Relaxed point defects in GeAsSe (Pnna)

Each is one defect in a periodic cell, named by the atoms that it adds and removes. Nearby atoms may have rearranged, and its site needn't be the most stable one. Unless it was free, the lattice is the bulk crystal's, which may come from another functional.

One Se vacancy (As24Ge24Se23), relaxed in HSE06+D3(BJ):
71
Lattice="0 10.0616 0 0 0 11.3289 15.1769 0 0" pbc="T T T"
Se 12.305 1.443 1.217
Se 7.229 1.604 1.171
Se 0.442 8.448 1.249
Se 10.503 8.426 1.189
Se 5.437 8.553 1.203
Se 2.107 1.651 1.255
As 14.765 4.098 1.375
As 9.727 4.167 1.391
As 7.97 5.875 1.4
As 13.08 5.873 1.401
As 2.855 6.009 1.445
As 4.542 4.232 1.458
Ge 1.278 0.019 2.709
Ge 6.298 0.087 2.691
Ge 11.5 9.893 2.723
Ge 8.683 2.488 2.812
Ge 13.685 2.463 2.833
Ge 9.05 7.533 2.824
Ge 4.042 7.604 2.849
Ge 3.415 2.675 2.942
Ge 14.445 7.239 2.927
Ge 6.302 5.014 2.983
Ge 11.395 5.031 2.963
Ge 1.033 5.298 2.985
As 9.786 0.816 4.243
As 7.981 9.214 4.246
As 14.785 0.831 4.29
As 4.62 0.98 4.288
As 13.223 9.002 4.316
As 2.957 9.247 4.279
Se 7.217 3.41 4.445
Se 12.259 3.436 4.453
Se 1.969 3.72 4.52
Se 5.464 6.629 4.47
Se 10.497 6.604 4.458
Se 4.647 3.448 6.818
Se 9.729 3.433 6.836
Se 2.835 6.612 6.826
Se 7.978 6.617 6.82
Se 13.087 6.573 6.841
Se 14.757 3.42 6.903
As 5.462 9.207 7.049
As 10.53 9.189 7.048
As 2.127 0.88 7.07
As 7.197 0.876 7.054
As 12.259 0.866 7.054
As 0.415 9.185 7.069
Ge 3.766 5.038 8.296
Ge 8.845 5.028 8.307
Ge 13.911 5.018 8.387
Ge 1.039 2.503 8.523
Ge 6.08 2.524 8.464
Ge 11.157 2.511 8.481
Ge 11.633 7.534 8.453
Ge 1.483 7.55 8.517
Ge 6.554 7.551 8.46
Ge 3.8 0.006 8.633
Ge 8.861 10.055 8.632
Ge 13.916 10.052 8.635
As 2.145 4.163 9.92
As 7.167 4.178 9.88
As 12.219 4.159 9.934
As 5.436 5.914 9.872
As 10.506 5.91 9.88
As 0.408 5.894 9.952
Se 4.67 1.596 10.119
Se 9.755 1.558 10.126
Se 13.055 8.446 10.11
Se 2.933 8.488 10.13
Se 7.967 8.476 10.114
Se 14.808 1.535 10.156
